Relaxed surfaces of WTeI (F-43m)

Miller indices refer to the conventional cell with roughly a = 10.9 Å. A slab's termination, or an adsorbate's site, needn't be the most stable one. Unless it was free, the lattice is the bulk crystal's, which may come from another functional.

A (100) slab (8 I, 8 Te and 8 W atoms), relaxed in r2SCAN+rVV10:
24
Lattice="7.7083 0 0 0 7.7083 0 0 0 23.2267" pbc="T T F"
Te 2.084 0 7.175
Te 5.625 0 7.175
I 1.728 3.854 7.474
I 5.98 3.854 7.474
W 0 1.445 7.988
W 0 6.264 7.988
W 1.483 0 9.854
W 6.225 0 9.854
I 3.854 1.816 10.253
I 3.854 5.892 10.253
Te 0 2.102 10.508
Te 0 5.607 10.508
Te 1.752 3.854 12.719
Te 5.956 3.854 12.719
I 2.038 0 12.974
I 5.67 0 12.974
W 3.854 2.371 13.373
W 3.854 5.337 13.373
W 2.409 3.854 15.239
W 5.299 3.854 15.239
I 0 2.126 15.753
I 0 5.583 15.753
Te 3.854 1.77 16.051
Te 3.854 5.938 16.051

A (210) slab (20 I, 20 Te and 20 W atoms), relaxed in r2SCAN+rVV10:
60
Lattice="10.9011 0 0 -5.4506 12.1878 0 0 0 28.5637" pbc="T T F"
Te 7.266 6.705 7.349
W 4.832 7.067 8.307
Te 4.185 9.605 8.582
I -1.429 9.307 8.839
I 6.649 3.134 8.883
W 6.689 8.674 9.197
Te 1.453 11.577 9.644
Te 3.791 5.299 9.91
W 6.497 5.921 9.926
I -3.889 11.446 9.989
I -1.504 5.525 10.189
W -1.032 11.643 10.585
W 4.42 7.839 10.762
Te 3.812 1.98 11.042
I 1.449 8.006 11.23
W 6.394 1.383 11.345
I 9.358 1.894 11.32
Te 6.913 7.893 11.659
Te 1.439 4.192 12.186
W 1.044 10.823 12.225
I 6.751 4.221 12.39
I 4.034 10.296 12.436
Te -1.483 10.102 12.646
W -1.094 4.425 12.892
W 4.375 0.474 13.199
I 3.957 6.77 13.649
Te -1.538 6.909 13.632
I 1.429 0.629 13.78
Te 6.928 0.681 13.822
W 0.995 6.234 13.836
W 0.995 3.517 14.728
Te -3.973 9.069 14.742
I 1.429 9.121 14.784
Te 9.364 2.842 14.931
I 3.957 2.981 14.915
W 4.375 9.276 15.364
W -1.094 5.325 15.672
Te 3.967 11.836 15.917
I -1.416 11.642 16.128
I 6.751 5.529 16.174
W -4.407 11.115 16.339
Te 1.439 5.559 16.378
Te 6.913 1.858 16.904
I -1.543 7.856 17.243
W 6.394 8.367 17.219
I 1.449 1.744 17.334
Te 3.812 7.77 17.522
W 4.42 1.911 17.801
W 4.419 10.295 17.979
I -1.504 4.225 18.374
W 6.497 3.83 18.638
I 1.561 10.492 18.575
Te 3.791 4.452 18.654
Te -3.997 10.361 18.92
W 6.689 1.076 19.366
I 9.472 0.443 19.725
I 6.649 6.616 19.681
Te 4.185 0.145 19.982
W 4.832 2.683 20.257
Te 7.266 3.045 21.214

A (311) slab (16 I, 16 Te and 16 W atoms), relaxed in r2SCAN+rVV10 with the first 19 atoms held:
48
Lattice="7.7083 0 0 -3.8541 12.7827 0 0 0 28.4398" pbc="T T F"
W 0 11.051 11.897
I 2.014 0.607 12.563
I 5.695 0.607 12.563
Te 0 6.707 12.665
I 3.854 7.025 12.711
W -1.455 8.858 13.138
W 1.455 8.858 13.138
W 3.854 2.609 13.944
Te 1.707 4.133 14.121
Te 6.001 4.133 14.121
I 3.854 10.354 14.28
Te 0 10.591 14.496
W 3.854 5.241 15.184
I -2.014 7.58 15.85
I 2.014 7.58 15.85
Te 3.854 0.897 15.952
I 0 1.214 15.998
W 2.399 3.048 16.425
W 5.309 3.048 16.425
Te 2.127 3.379 7.417
Te 5.582 3.379 7.417
W 0 1.877 7.725
W 0 4.235 8.897
Te 3.854 12.518 9.209
I 3.854 0.198 9.306
I -1.728 6.518 9.325
I 1.728 6.518 9.325
W 1.492 1.992 9.821
W 6.216 1.992 9.821
W 0 8.415 10.753
Te -2.138 9.947 10.762
Te 2.138 9.947 10.762
I 3.854 3.457 10.978
Te 0 3.531 11.391
W 3.854 9.554 17.274
Te -1.748 11.161 17.29
Te 1.748 11.161 17.29
I 0 4.568 17.392
Te 3.854 4.776 17.836
W 3.854 12.297 18.459
I 1.911 1.695 19.028
I 5.797 1.695 19.028
I 0 8.379 19.312
Te 3.854 7.964 19.496
W -2.402 10.2 19.608
W 2.402 10.2 19.608
I 0 11.487 20.815
Te 3.854 11.845 21.149

A (110) slab (12 I, 12 Te and 12 W atoms), relaxed in r2SCAN+rVV10:
36
Lattice="7.7083 0 0 0 10.9011 0 0 0 26.742" pbc="T T F"
Te 0 3.655 7.291
I 3.854 4.174 7.72
W 0 6.067 8.312
Te 2.15 7.083 9.386
Te 5.558 7.083 9.386
W 1.487 4.373 9.549
W 6.222 4.373 9.549
I 1.959 1.484 9.68
I 5.749 1.484 9.68
W 0 6.479 10.949
Te 3.854 9.45 11.172
I 3.854 4.11 11.398
I 0 9.47 11.52
Te 0 3.963 11.697
W 3.854 1.08 11.921
Te 1.706 1.534 13.371
Te 6.002 1.534 13.371
I 1.858 6.895 13.371
I 5.85 6.895 13.371
W 2.418 9.897 13.371
W 5.29 9.897 13.371
W 3.854 1.08 14.821
Te 0 3.963 15.045
I 0 9.47 15.222
I 3.854 4.11 15.344
Te 3.854 9.45 15.57
W 0 6.479 15.793
I 1.959 1.484 17.062
I 5.749 1.484 17.062
W 1.487 4.373 17.193
W 6.222 4.373 17.193
Te 2.15 7.083 17.356
Te 5.558 7.083 17.356
W 0 6.067 18.43
I 3.854 4.174 19.022
Te 0 3.655 19.451
